Relaxed point defects in Ag2HgGeTe3S (Cm)

Each is one defect in a periodic cell, named by the atoms that it adds and removes. Nearby atoms may have rearranged, and its site needn't be the most stable one. Unless it was free, the lattice is the bulk crystal's, which may come from another functional.

One interstitial Al atom (Ag12AlGe6Hg6S6Te18, charge -1), loosely relaxed in r2SCAN+rVV10:
49
Lattice="-4.2709 -8.7653 6.0591 4.2709 -8.7653 -6.0591 8.8581 -4.3827 6.0009" pbc="T T T"
Hg 5.788 -8.857 -2.99
Hg 2.385 -12.831 -2.935
S 4.472 -13.131 -1.533
Te 8.084 -13.32 -1.198
Te 3.67 -8.762 -1.238
Ag 0.184 -1.359 -0.224
Ag 4.485 -15.175 -0.104
Ag 8.592 -10.819 -0.122
Ag 4.506 -11.139 -0.005
Ag 0.097 -10.542 -0.049
Ag 4.222 -6.265 0.021
Ag 0.01 -15.467 0.274
Te 10.96 -15.024 1.361
Te 2.176 -2.356 1.472
Te 2.184 -11.215 1.557
Te 10.741 -11.052 1.553
Te 6.386 -6.76 1.606
Te 1.943 -6.515 1.566
Te 2.283 -15.304 1.656
Te 6.516 -10.831 1.808
Te 6.303 -15.666 1.912
Hg 10.392 -8.716 2.993
Hg 5.801 -4.403 2.982
Hg 5.96 -13.239 3.113
Ge 10.507 -13.129 3.117
Hg 2.298 -8.903 3.141
Ge 1.933 -4.425 3.097
Ge 1.826 -13.236 3.185
Ge 6.24 -8.725 3.319
Ge -2.405 -9.172 3.448
Ge 5.892 -17.529 3.968
S -0.1 -13.294 4.312
S 8.639 -13.118 4.343
S 3.682 -17.635 4.568
Te 8.964 -17.545 4.577
Te -0.018 -8.827 4.648
S 4.429 -8.753 4.651
Te 3.787 -13.198 4.931
Te 8.329 -8.477 4.885
Ag 0.049 -11.309 5.746
Ag 8.674 -11.08 5.773
Ag 4.383 -15.749 6.01
Ag 4.342 -10.778 6.123
Ag 4.247 -6.948 6.389
Te 6.677 -15.343 7.408
Te 6.546 -11.263 7.84
Te 2.003 -10.628 7.846
Al 4.27 -10.922 9.21
S 3.704 -12.659 10.495

One interstitial Al atom (Ag12AlGe6Hg6S6Te18, atomic moments summing to 0.7 μB), loosely relaxed in r2SCAN+rVV10:
49
Lattice="-4.2709 -8.7653 6.0591 4.2709 -8.7653 -6.0591 8.8581 -4.3827 6.0009" pbc="T T T"
Hg 5.724 -8.874 -2.974
Hg 2.383 -12.754 -2.862
S 4.444 -13.073 -1.439
Te 3.625 -8.741 -1.218
Te 8.129 -13.301 -1.121
Ag 8.622 -10.761 -0.057
Ag 0.12 -15.638 0.025
Ag 0.042 -10.479 -0.028
Ag 0.1 -1.485 0.042
Ag 4.504 -14.999 0.114
Ag 4.426 -11.073 0.075
Ag 4.183 -6.283 0.073
Te 10.879 -15.044 1.4
Te 10.878 -11.078 1.435
Te 2.086 -11.172 1.629
Te 6.378 -6.833 1.605
Te 1.903 -6.493 1.647
Te 2.21 -2.396 1.579
Te 2.21 -15.286 1.725
Te 6.515 -10.867 1.796
Te 6.395 -15.735 1.946
Hg 5.867 -13.284 3.027
Hg 10.421 -8.804 2.983
Hg 5.793 -4.53 2.956
Ge 10.509 -13.086 3.085
Ge 1.735 -13.219 3.234
Hg 1.931 -8.868 3.184
Ge 1.92 -4.417 3.216
Ge 6.184 -8.791 3.327
Ge 5.843 -17.548 4.031
S 8.633 -13.119 4.285
S -0.159 -13.25 4.421
S 4.302 -8.781 4.543
S 3.628 -17.664 4.564
Te 8.941 -17.575 4.602
Te 8.344 -8.483 4.833
Te 3.765 -13.18 4.904
Te -0.23 -8.714 4.939
Ag 8.837 -11.078 5.661
Ag 0.113 -11.269 5.838
Ag 4.298 -15.728 5.926
Ag 4.246 -10.736 6.091
Ag 4.256 -7.021 6.283
Te 6.585 -15.416 7.33
Te 6.6 -10.913 7.589
Te 2.055 -10.752 7.993
Ge 6.699 -13.266 8.998
Al 4.434 -10.914 9.156
S 4.593 -13.005 10.116

One interstitial Al atom (Ag12AlGe6Hg6S6Te18, charge +2, atomic moments summing to 0.6 μB), loosely relaxed in r2SCAN+rVV10:
49
Lattice="-4.2709 -8.7653 6.0591 4.2709 -8.7653 -6.0591 8.8581 -4.3827 6.0009" pbc="T T T"
Hg 5.88 -8.718 -2.943
S 4.332 -13.23 -1.921
Te 8.21 -13.059 -1.141
Te 3.775 -8.93 -1.138
Ag 4.346 -6.371 -0.313
Ag 4.419 -14.969 0.024
Ag 4.29 -11.521 0.006
Ag 8.742 -10.542 0.062
Te 2.1 -15.23 1.54
Te 2.021 -11.218 1.53
Te 2.199 -2.243 1.528
Te 6.425 -10.801 1.6
Te 6.269 -6.674 1.627
Te 6.499 -15.437 1.707
Te 10.936 -15.129 1.679
Te 10.855 -11.092 1.683
Te 2.082 -6.539 1.698
Hg 10.395 -8.674 2.97
Hg 9.835 -17.167 3.083
Al -0.181 -6.523 3.127
Ge 2.108 -4.295 3.101
Hg 6.09 -4.319 3.133
Ge 6.011 -17.493 3.243
Ge 1.814 -13.21 3.175
Hg 6.094 -13.079 3.16
Ge 6.223 -8.745 3.191
Ge 10.517 -13.097 3.3
Hg 2.311 -9.202 3.38
S -0.088 -13.121 4.344
S 4.126 -17.547 4.423
S 8.632 -13.112 4.497
S 4.475 -8.658 4.613
Te -0.184 -8.678 4.661
Te 3.87 -13.293 4.84
Te 8.283 -8.797 4.803
Te 7.964 -17.547 5.009
Ag 4.259 -10.797 5.781
Ag 8.869 -6.375 5.942
Ag 8.77 -20.041 6.014
Ag 8.67 -15.019 6.034
Ag 0.214 -11.435 6.065
Ag 8.635 -11.219 6.116
Ag 4.282 -15.797 6.152
Ag 4.491 -6.721 6.156
Te 6.426 -15.075 7.659
Te 2.236 -10.747 7.7
Te 6.344 -10.961 7.876
Ge 6.064 -13.168 9.466
S 4.111 -13.187 10.586

One interstitial N atom (Ag12Ge6Hg6NS6Te18, charge -3), loosely relaxed in r2SCAN+rVV10:
49
Lattice="-4.2709 -8.7653 6.0591 4.2709 -8.7653 -6.0591 8.8581 -4.3827 6.0009" pbc="T T T"
Hg 5.896 -8.89 -3.135
S 3.66 -13.387 -1.672
Te 3.778 -8.837 -1.246
Ag 4.128 -11.444 -0.174
Ag 8.609 -10.559 -0.169
Ag 4.244 -6.358 -0.03
Ag 4.374 -15.007 0.059
Ag 0.163 -6.82 0.072
Te 6.345 -10.769 1.408
Te 6.545 -6.604 1.449
Te 6.577 -15.37 1.568
Te 1.984 -11.2 1.639
Te 10.73 -11.155 1.585
Te 2.05 -15.188 1.665
Te 2.053 -2.542 1.699
Te 2.117 -6.282 1.798
Te 10.689 -15.604 2.038
Hg 1.51 -8.746 2.856
Ge 6.229 -8.661 3.011
Ge 10.567 -13.269 3.122
Hg 6.129 -13.063 3.09
Hg 10.645 -8.757 3.082
Ge 6.06 -17.428 3.167
Hg 6.704 -4.348 3.241
Ge 1.853 -13.191 3.417
Ge 1.705 -4.35 3.727
Hg 10.179 -18.585 3.915
S 4.319 -8.384 4.106
S 4.164 -17.359 4.345
S 8.725 -13.037 4.374
S -0.134 -13.147 4.526
Te 8.292 -8.833 4.653
Te 4.381 -4.26 4.651
Te -0.422 -8.794 4.918
Te 7.889 -17.436 5.013
Te 4.088 -12.693 4.991
Ag 4.465 -15.346 5.778
Ag 8.755 -14.911 5.971
Ag 4.773 -6.625 5.951
Ag 8.727 -20.048 6.088
Ag 0.081 -11.266 6.162
Ag 4.411 -9.483 6.288
Ag 8.517 -6.658 6.379
Te 6.352 -11.309 6.795
Te 6.509 -15.111 7.688
Te 2.326 -10.683 7.65
N 5.757 -11.666 8.686
Ge 6.219 -13.247 9.486
S 4.485 -13.452 10.884

One interstitial N atom (Ag12Ge6Hg6NS6Te18, charge -1), loosely relaxed in r2SCAN+rVV10:
49
Lattice="-4.2709 -8.7653 6.0591 4.2709 -8.7653 -6.0591 8.8581 -4.3827 6.0009" pbc="T T T"
Hg 6.04 -8.828 -2.348
S 4.201 -13.07 -1.582
Te 8.038 -13.209 -1.076
Te 3.557 -8.878 -1.086
Ag 9.038 -10.779 -0.289
Ag 4.18 -6.323 -0.262
Ag 4.038 -14.954 0.012
Ag 0.063 -1.864 0.106
Ag 4.449 -11.329 0.166
Te 10.808 -15.208 1.505
Te 6.7 -10.724 1.526
Te 6.243 -15.683 1.592
Te 2.058 -11.059 1.585
Te 2.024 -6.337 1.575
Te 1.914 -15.216 1.723
Te 10.905 -11.185 1.655
Te 6.157 -6.681 1.678
Te 2.149 -2.224 1.788
Hg 6.028 -13.18 2.816
Hg 10.712 -17.576 3.008
Hg 1.686 -8.697 3.037
Hg 10.385 -8.835 3.074
Ge 6.475 -17.739 3.228
Ge 10.462 -13.24 3.188
Ge 1.733 -13.106 3.167
Ge 6.177 -8.766 3.214
Hg 5.928 -4.362 3.222
Ge 1.795 -4.336 3.23
S 4.003 -16.661 4.337
S 8.538 -13.212 4.319
S -0.104 -13.038 4.447
S 4.28 -8.732 4.385
N 5.158 -17.838 4.504
Te 3.906 -13.002 4.667
Te 8.564 -17.619 4.77
Te -0.465 -8.724 4.861
Te 8.24 -8.722 4.872
Ag 8.796 -20.149 5.916
Ag 8.749 -15.082 5.934
Ag 8.782 -11.305 5.873
Ag 4.534 -10.604 5.951
Ag 0.077 -11.188 6.113
Ag 4.273 -7.001 6.159
Ag 4.186 -15.195 6.351
Te 6.537 -15.264 7.625
Te 6.612 -11.201 7.612
Te 2.339 -10.993 7.636
Ge 6.311 -13.222 9.248
S 4.406 -13.277 10.413

One interstitial N atom (Ag12Ge6Hg6NS6Te18, charge +1), loosely relaxed in r2SCAN+rVV10:
49
Lattice="-4.2709 -8.7653 6.0591 4.2709 -8.7653 -6.0591 8.8581 -4.3827 6.0009" pbc="T T T"
Hg 5.719 -8.868 -2.647
S 4.204 -13.076 -1.547
Te 8.145 -13.192 -1.109
Te 3.489 -8.868 -1.069
Ag 8.967 -10.647 -0.348
Ag 4.228 -6.364 -0.17
Ag 4.142 -15.079 -0.095
Ag 0.055 -1.953 0.141
Ag 4.451 -11.318 0.172
Te 10.776 -15.193 1.505
Te 6.7 -10.7 1.506
Te 6.325 -15.582 1.581
Te 2.073 -11.138 1.605
Te 10.847 -11.126 1.605
Te 2.069 -6.363 1.635
Te 2.037 -15.284 1.733
Te 6.271 -6.724 1.65
Te 2.181 -2.277 1.796
Hg 6.099 -13.099 2.854
Hg 10.656 -17.51 3.038
Hg 1.634 -8.745 3.016
Hg 10.347 -8.806 3.099
Ge 6.453 -17.626 3.206
Ge 10.414 -13.197 3.153
Ge 1.758 -13.15 3.232
Ge 6.203 -8.783 3.238
Hg 6.099 -4.42 3.233
Ge 1.814 -4.373 3.301
S 3.846 -16.549 4.138
N 4.878 -17.78 4.263
S 8.531 -13.176 4.35
S 4.273 -8.841 4.354
S -0.093 -13.126 4.467
Te 3.952 -12.965 4.704
Te 8.496 -17.582 4.844
Te -0.483 -8.828 4.864
Te 8.238 -8.78 4.919
Ag 8.797 -20.103 5.99
Ag 8.784 -15.011 5.973
Ag 8.828 -11.34 5.97
Ag 4.299 -7.018 6.027
Ag 0.122 -11.268 6.102
Ag 4.563 -10.531 6.105
Ag 4.265 -15.216 6.213
Te 6.559 -15.257 7.652
Te 6.648 -11.174 7.701
Te 2.312 -10.921 7.699
Ge 6.274 -13.218 9.28
S 4.415 -13.275 10.519

One interstitial N atom (Ag12Ge6Hg6NS6Te18, atomic moments summing to 0.7 μB), loosely relaxed in r2SCAN+rVV10:
49
Lattice="-4.2709 -8.7653 6.0591 4.2709 -8.7653 -6.0591 8.8581 -4.3827 6.0009" pbc="T T T"
Hg 5.85 -8.8 -2.541
S 4.196 -13.064 -1.548
Te 8.111 -13.203 -1.108
Te 3.523 -8.858 -1.049
Ag 9.027 -10.726 -0.276
Ag 4.175 -6.3 -0.204
Ag 4.094 -15.017 -0.035
Ag 0.065 -1.89 0.111
Ag 4.475 -11.323 0.185
Te 10.809 -15.192 1.515
Te 6.3 -15.641 1.591
Te 2.081 -11.091 1.61
Te 6.708 -10.733 1.559
Te 6.225 -6.725 1.614
Te 2.025 -6.327 1.609
Te 1.964 -15.225 1.726
Te 10.895 -11.156 1.66
Te 2.155 -2.235 1.813
Hg 6.019 -13.14 2.842
Hg 10.675 -17.549 3.019
Hg 1.667 -8.713 3.038
Hg 10.373 -8.811 3.076
Ge 6.49 -17.685 3.24
Ge 10.438 -13.219 3.189
Ge 1.73 -13.113 3.22
Ge 6.192 -8.77 3.221
Hg 6.01 -4.418 3.194
Ge 1.799 -4.344 3.287
S 3.904 -16.682 4.158
S 8.53 -13.204 4.338
N 5.005 -17.89 4.363
S 4.283 -8.773 4.371
S -0.116 -13.045 4.474
Te 3.913 -12.998 4.703
Te 8.549 -17.604 4.827
Te -0.485 -8.771 4.85
Te 8.242 -8.734 4.887
Ag 8.814 -20.145 5.95
Ag 8.792 -11.311 5.894
Ag 8.79 -15.044 5.971
Ag 4.543 -10.587 6.003
Ag 0.09 -11.19 6.137
Ag 4.302 -7.001 6.101
Ag 4.231 -15.268 6.231
Te 6.552 -15.269 7.615
Te 6.627 -11.184 7.645
Te 2.337 -10.951 7.683
Ge 6.287 -13.227 9.241
S 4.407 -13.273 10.446

One interstitial Be atom (Ag12BeGe6Hg6S6Te18, charge +2), loosely relaxed in r2SCAN+rVV10:
49
Lattice="-4.2709 -8.7653 6.0591 4.2709 -8.7653 -6.0591 8.8581 -4.3827 6.0009" pbc="T T T"
Hg 6.037 -8.84 -3.029
S 4.155 -13.582 -1.414
Te 8.122 -13.017 -1.177
Te 3.846 -8.971 -1.216
Be 4.213 -15.233 -0.147
Ag 4.332 -6.455 -0.13
Ag 4.083 -11.579 0.044
Ag 8.747 -10.497 0.02
Ag 0.028 -6.783 0.009
Te 6.309 -15.58 1.25
Te 6.323 -10.669 1.398
Te 1.973 -15.187 1.471
Te 10.777 -15.262 1.561
Te 10.889 -11.116 1.588
Te 6.445 -6.707 1.584
Te 1.908 -11.134 1.677
Te 2.157 -6.528 1.667
Te 1.894 -2.525 1.67
Ag 4.435 -13.763 2.069
Hg 6.983 -12.867 2.849
Hg 10.097 -17.614 2.895
Ge 5.973 -17.543 3.038
Hg 10.367 -8.76 3.045
Hg 5.938 -4.38 3.029
Ge 10.667 -13.203 3.138
Hg 1.654 -8.791 3.199
Ge 6.111 -8.736 3.182
Ge 1.612 -13.181 3.27
Ge 1.762 -4.566 3.328
S 4.173 -17.491 4.356
S 4.248 -8.776 4.411
S -0.263 -13.229 4.477
S 8.824 -13.165 4.493
Te 8.015 -17.42 4.692
Te 3.805 -13.095 4.684
Te 8.191 -8.785 4.787
Te -0.552 -8.735 4.979
Ag 8.68 -19.888 5.744
Ag 4.477 -6.753 5.816
Ag 4.35 -15.526 5.873
Ag 8.736 -6.283 5.92
Ag 8.647 -15.088 6.048
Ag 4.441 -10.683 5.972
Ag -0.088 -11.369 6.114
Te 6.575 -11.134 7.612
Te 2.141 -10.839 7.579
Te 6.429 -15.155 7.668
Ge 6.204 -13.114 9.273
S 4.311 -13.15 10.432

One interstitial Be atom (Ag12BeGe6Hg6S6Te18), loosely relaxed in r2SCAN+rVV10:
49
Lattice="-4.2709 -8.7653 6.0591 4.2709 -8.7653 -6.0591 8.8581 -4.3827 6.0009" pbc="T T T"
Hg 5.91 -8.723 -3.05
S 4.268 -13.384 -2.143
Te 8.097 -12.964 -1.302
Te 3.812 -9.016 -1.217
Ag 4.261 -6.432 -0.292
Ag 4.196 -11.798 -0.173
Ag 4.422 -15.067 -0.143
Ag 8.686 -10.494 0.097
Ag -0.191 -10.438 0.315
Te 2.101 -15.223 1.429
Te 2.15 -2.234 1.37
Te 2.132 -11.163 1.537
Te 6.317 -10.764 1.528
Te 6.332 -6.674 1.541
Te 10.764 -15.124 1.64
Te 2.07 -6.578 1.646
Te 6.46 -15.388 1.651
Te 10.839 -11.063 1.668
Hg 10.604 -8.575 2.886
Ge 2.024 -4.335 2.916
Hg 9.946 -17.387 2.989
Hg 5.991 -4.277 2.996
Ge 1.881 -13.205 3.117
Ge 6.402 -8.715 3.145
Be -0.121 -6.577 3.09
Ge 6.071 -17.466 3.197
Hg 6.234 -13.036 3.153
Ge 10.514 -13.092 3.278
Hg 2.572 -9.158 3.526
S 0.013 -13.153 4.347
S 4.165 -17.544 4.364
Te 0.088 -8.674 4.413
S 8.652 -13.088 4.535
S 4.747 -8.706 4.678
Te 8.447 -8.718 4.744
Te 3.94 -13.284 4.791
Te 8.012 -17.323 4.965
Ag 8.705 -19.852 5.91
Ag 0.176 -11.206 5.864
Ag 4.538 -10.868 5.931
Ag 4.37 -6.597 5.97
Ag 8.702 -6.222 5.96
Ag 4.424 -15.796 6.096
Ag 8.62 -11.131 6.102
Te 2.243 -10.687 7.584
Te 6.353 -14.876 7.797
Te 6.466 -11.089 8.019
Ge 5.995 -13.131 9.936
S 3.805 -13.061 10.597

One interstitial Be atom (Ag12BeGe6Hg6S6Te18, charge +1, atomic moments summing to 0.7 μB), loosely relaxed in r2SCAN+rVV10:
49
Lattice="-4.2709 -8.7653 6.0591 4.2709 -8.7653 -6.0591 8.8581 -4.3827 6.0009" pbc="T T T"
Hg 6.094 -8.777 -3.117
S 4.162 -13.577 -1.408
Te 3.892 -8.942 -1.295
Te 8.149 -13.026 -1.19
Be 4.172 -15.273 -0.178
Ag 4.28 -6.433 -0.173
Ag 4.158 -11.487 0.002
Ag 8.768 -10.469 -0.002
Ag -0.008 -6.735 0.052
Te 6.234 -15.564 1.227
Te 1.944 -15.222 1.316
Te 6.407 -10.721 1.449
Te 6.424 -6.703 1.516
Te 10.735 -15.245 1.569
Te 10.908 -11.094 1.581
Te 1.976 -11.239 1.706
Te 2.144 -6.544 1.677
Te 1.854 -2.542 1.678
Ag 4.314 -13.675 1.919
Hg 10.167 -17.61 2.954
Ge 5.998 -17.535 2.972
Hg 5.93 -4.398 2.997
Ge 10.649 -13.17 3.136
Ge 6.116 -8.733 3.121
Hg 1.717 -8.874 3.158
Hg 10.419 -8.779 3.157
Ge 1.601 -13.305 3.348
Ge 1.773 -4.584 3.334
Hg 6.582 -12.699 3.441
S 4.19 -17.509 4.299
S 4.269 -8.762 4.387
S -0.367 -13.164 4.53
S 8.851 -13.127 4.533
Te 8.004 -17.342 4.675
Te 4.068 -13.215 4.7
Te 8.16 -8.767 4.775
Te -0.524 -8.756 4.902
Ag 8.59 -19.841 5.602
Ag 4.447 -10.731 5.879
Ag 4.397 -6.776 5.863
Ag 8.694 -6.282 5.943
Ag 4.427 -15.653 5.965
Ag 8.76 -15.042 6.09
Ag -0.117 -11.315 6.17
Te 6.541 -11.125 7.63
Te 2.177 -10.866 7.552
Te 6.518 -15.191 7.689
Ge 6.218 -13.14 9.254
S 4.319 -13.185 10.407

One interstitial Li atom (Ag12Ge6Hg6LiS6Te18, charge +1), loosely relaxed in r2SCAN+rVV10:
49
Lattice="-4.2709 -8.7653 6.0591 4.2709 -8.7653 -6.0591 8.8581 -4.3827 6.0009" pbc="T T T"
Hg 5.922 -8.741 -3.022
S 4.342 -13.143 -1.799
Te 3.829 -8.814 -1.176
Te 8.349 -13.152 -1.1
Ag 4.38 -14.936 -0.105
Ag 4.39 -11.356 -0.094
Ag 4.412 -6.307 -0.094
Ag 8.762 -10.586 0.018
Ag -0.005 -6.857 0.015
Te 6.432 -15.501 1.623
Te 2.138 -15.163 1.582
Te 10.837 -15.211 1.614
Te 10.894 -11.159 1.626
Te 2.148 -11.144 1.588
Te 6.484 -10.818 1.6
Te 6.5 -6.735 1.621
Te 2.193 -6.402 1.611
Te 2.172 -2.364 1.622
Li -0.401 -4.387 1.804
Hg 9.932 -17.552 2.894
Hg 1.661 -8.788 3.004
Hg 6.026 -13.143 3.07
Hg 10.602 -8.761 3.052
Hg 6.182 -4.391 3.102
Ge 6.031 -17.537 3.222
Ge 1.827 -13.154 3.218
Ge 6.155 -8.78 3.195
Ge 10.571 -13.162 3.273
Ge 2.084 -4.387 3.299
S 4.168 -17.539 4.436
S 8.676 -13.153 4.438
S -0.045 -13.146 4.438
S 4.278 -8.773 4.386
Te 8.315 -8.802 4.747
Te 8.054 -17.519 4.906
Te 3.886 -13.16 4.871
Te -0.425 -8.715 4.865
Ag 8.842 -19.996 5.992
Ag 4.456 -15.664 6.017
Ag 8.847 -15.039 6.012
Ag 0.121 -11.218 5.968
Ag 4.412 -10.648 5.974
Ag 4.415 -6.96 6.042
Ag 8.846 -6.367 5.981
Te 6.589 -15.151 7.649
Te 6.545 -11.121 7.654
Te 2.192 -10.802 7.686
Ge 6.317 -13.161 9.317
S 4.444 -13.162 10.528

One interstitial Li atom (Ag12Ge6Hg6LiS6Te18, charge -1), loosely relaxed in r2SCAN+rVV10:
49
Lattice="-4.2709 -8.7653 6.0591 4.2709 -8.7653 -6.0591 8.8581 -4.3827 6.0009" pbc="T T T"
Hg 5.765 -8.765 -2.951
Hg 2.359 -13.095 -2.367
S 4.63 -13.103 -1.345
Te 8.376 -13.084 -1.27
Te 3.594 -8.721 -1.241
Ag 4.327 -15.198 -0.011
Ag 8.624 -10.573 0.025
Ag 4.25 -6.259 -0.02
Ag 4.315 -11.045 0.06
Te 10.845 -11.12 1.5
Te 10.793 -15.265 1.6
Te 2.03 -15.21 1.598
Te 2.078 -2.342 1.59
Te 2.045 -11.123 1.666
Te 6.364 -6.79 1.654
Te 2.028 -6.445 1.655
Te 6.347 -15.7 1.754
Te 6.435 -10.848 1.75
Hg 10.408 -8.772 2.973
Hg 6.322 -4.325 2.981
Hg 6.019 -13.301 3.062
Ge 10.431 -13.179 3.103
Ge 1.764 -13.198 3.223
Hg 1.81 -8.798 3.19
Ge 2.042 -4.364 3.211
Ge 6.133 -8.789 3.315
Ge 5.866 -17.607 3.764
S -0.132 -13.174 4.406
S 8.595 -13.15 4.368
S 3.678 -17.572 4.502
Te 8.685 -17.528 4.578
S 4.28 -8.791 4.591
Te -0.515 -8.818 4.804
Te 8.289 -8.753 4.823
Te 3.82 -13.299 4.86
Ag 8.799 -19.949 5.845
Ag 8.828 -15.116 5.876
Ag 0.094 -11.296 5.999
Ag 8.715 -11.282 5.987
Ag 4.335 -10.87 5.991
Ag 4.274 -6.746 6.05
Ag 8.752 -6.249 6.008
Ag 4.354 -15.821 6.101
Te 6.578 -15.212 7.523
Te 6.53 -11.028 7.679
Te 2.095 -10.67 7.744
Li 4.398 -8.827 7.943
Ge 6.296 -13.148 9.143
S 4.452 -13.178 10.415

One interstitial Zn atom (Ag12Ge6Hg6S6Te18Zn, charge +2), loosely relaxed in r2SCAN+rVV10:
49
Lattice="-4.2709 -8.7653 6.0591 4.2709 -8.7653 -6.0591 8.8581 -4.3827 6.0009" pbc="T T T"
Hg 5.872 -8.726 -2.946
S 4.37 -13.095 -1.851
Te 8.308 -13.103 -1.114
Te 3.768 -8.861 -1.139
Ag 4.328 -6.325 -0.194
Ag 4.395 -14.801 0.013
Ag 4.286 -11.402 0.044
Ag 8.701 -10.555 0.017
Ag 0.074 -2.023 -0.017
Ag -0.064 -15.719 0.095
Te 2.118 -15.181 1.595
Te 2 -11.194 1.557
Te 6.437 -10.816 1.634
Te 6.34 -6.699 1.641
Te 2.242 -2.255 1.589
Te 6.467 -15.482 1.653
Te 10.958 -15.198 1.675
Te 10.811 -11.15 1.66
Te 2.088 -6.449 1.662
Hg 9.865 -17.293 3.028
Hg 6.029 -13.132 3.124
Hg 2.091 -8.972 3.147
Hg 10.367 -8.796 3.074
Zn -0.231 -6.404 3.129
Hg 6.17 -4.356 3.132
Ge 5.995 -17.515 3.232
Ge 1.795 -13.174 3.231
Ge 6.145 -8.762 3.211
Ge 2.132 -4.291 3.193
Ge 10.517 -13.155 3.287
S 4.129 -17.505 4.442
S -0.101 -13.114 4.402
S 8.628 -13.155 4.472
S 4.318 -8.665 4.531
Te -0.404 -8.611 4.729
Te 3.862 -13.229 4.883
Te 8.206 -8.812 4.859
Te 7.982 -17.632 4.959
Ag 8.705 -15.128 5.923
Ag 4.269 -10.716 5.855
Ag 0.186 -11.253 5.962
Ag 4.343 -15.735 6.144
Ag 8.668 -11.265 6.084
Ag 4.507 -6.814 6.174
Te 6.529 -15.221 7.67
Te 2.201 -10.778 7.709
Te 6.365 -11.07 7.788
Ge 6.194 -13.238 9.304
S 4.368 -13.213 10.571

One interstitial Zn atom (Ag12Ge6Hg6S6Te18Zn), loosely relaxed in r2SCAN+rVV10:
49
Lattice="-4.2709 -8.7653 6.0591 4.2709 -8.7653 -6.0591 8.8581 -4.3827 6.0009" pbc="T T T"
Hg 5.723 -8.74 -3.076
Hg 2.495 -13.146 -2.758
S 4.603 -13.061 -1.4
Te 3.623 -8.694 -1.29
Te 8.356 -13.216 -1.191
Ag 4.315 -15.157 -0.11
Ag 4.308 -11.021 0.026
Ag 8.612 -10.658 -0.038
Ag 4.28 -6.241 -0.036
Ag 0.038 -1.878 -0.031
Te 10.868 -11.097 1.425
Te 10.872 -15.229 1.488
Te 2.08 -15.16 1.588
Te 2.027 -11.115 1.599
Te 6.374 -6.744 1.644
Te 2.031 -6.408 1.596
Te 2.175 -2.336 1.617
Te 6.433 -10.804 1.704
Te 6.191 -15.646 1.848
Hg 10.391 -8.778 2.925
Ge 10.485 -13.159 3.034
Hg 6.004 -13.169 3.111
Hg 1.84 -8.773 3.081
Hg 6.312 -4.36 3.082
Ge 1.792 -13.145 3.22
Ge 2.065 -4.381 3.225
Ge 6.135 -8.756 3.283
Ge 5.737 -17.547 4.021
S 8.626 -13.141 4.264
S -0.123 -13.185 4.362
Te 8.929 -17.56 4.525
S 4.252 -8.76 4.509
S 3.565 -17.537 4.604
Te -0.461 -8.785 4.733
Te 8.296 -8.737 4.791
Te 3.823 -13.119 4.911
Ag 8.856 -20 5.818
Ag 8.828 -15.094 5.763
Ag 0.073 -11.259 5.871
Ag 8.777 -11.277 5.867
Ag 4.338 -15.671 6.053
Ag 4.208 -10.637 6.2
Ag 4.208 -6.92 6.254
Te 6.611 -15.236 7.461
Te 6.574 -11.07 7.552
Te 1.915 -10.664 7.86
Zn 3.926 -8.804 8.134
Ge 6.351 -13.166 9.076
S 4.519 -13.197 10.366

One interstitial Zn atom (Ag12Ge6Hg6S6Te18Zn, charge +1, atomic moments summing to 0.7 μB), relaxed in r2SCAN+rVV10:
49
Lattice="-4.2709 -8.7653 6.0591 4.2709 -8.7653 -6.0591 8.8581 -4.3827 6.0009" pbc="T T T"
Hg 5.894 -8.74 -2.98
S 4.311 -13.178 -1.903
Te 8.202 -13.061 -1.133
Te 3.799 -8.9 -1.145
Ag 4.304 -6.341 -0.239
Ag 4.422 -14.89 -0.015
Ag 4.32 -11.502 -0.01
Ag 8.732 -10.542 0.059
Te 2.112 -15.22 1.531
Te 2.058 -11.196 1.537
Te 2.186 -2.275 1.533
Te 6.432 -10.805 1.62
Te 6.32 -6.691 1.623
Te 6.479 -15.462 1.68
Te 10.909 -15.168 1.713
Te 10.847 -11.112 1.684
Te 2.139 -6.505 1.688
Hg 9.898 -17.369 2.994
Hg 10.419 -8.708 3.014
Zn -0.247 -6.538 3.081
Ge 2.061 -4.318 3.135
Ge 6.027 -17.512 3.24
Ge 1.818 -13.2 3.164
Hg 6.125 -13.112 3.158
Ge 6.229 -8.747 3.207
Hg 6.097 -4.362 3.166
Ge 10.522 -13.118 3.314
Hg 2.208 -9.094 3.344
S 4.143 -17.534 4.426
S -0.065 -13.121 4.361
S 8.642 -13.09 4.526
S 4.446 -8.651 4.575
Te -0.225 -8.658 4.706
Te 3.873 -13.27 4.823
Te 8.286 -8.811 4.833
Te 8.008 -17.515 4.97
Ag 4.207 -10.763 5.789
Ag 8.767 -20.001 6.004
Ag 0.171 -11.299 5.976
Ag 8.829 -6.376 5.977
Ag 4.33 -15.764 6.137
Ag 8.695 -15.011 6.056
Ag 8.686 -11.225 6.195
Ag 4.495 -6.739 6.151
Te 6.454 -15.108 7.693
Te 2.189 -10.782 7.71
Te 6.29 -11.058 7.772
Ge 6.081 -13.176 9.48
S 4.117 -13.185 10.608
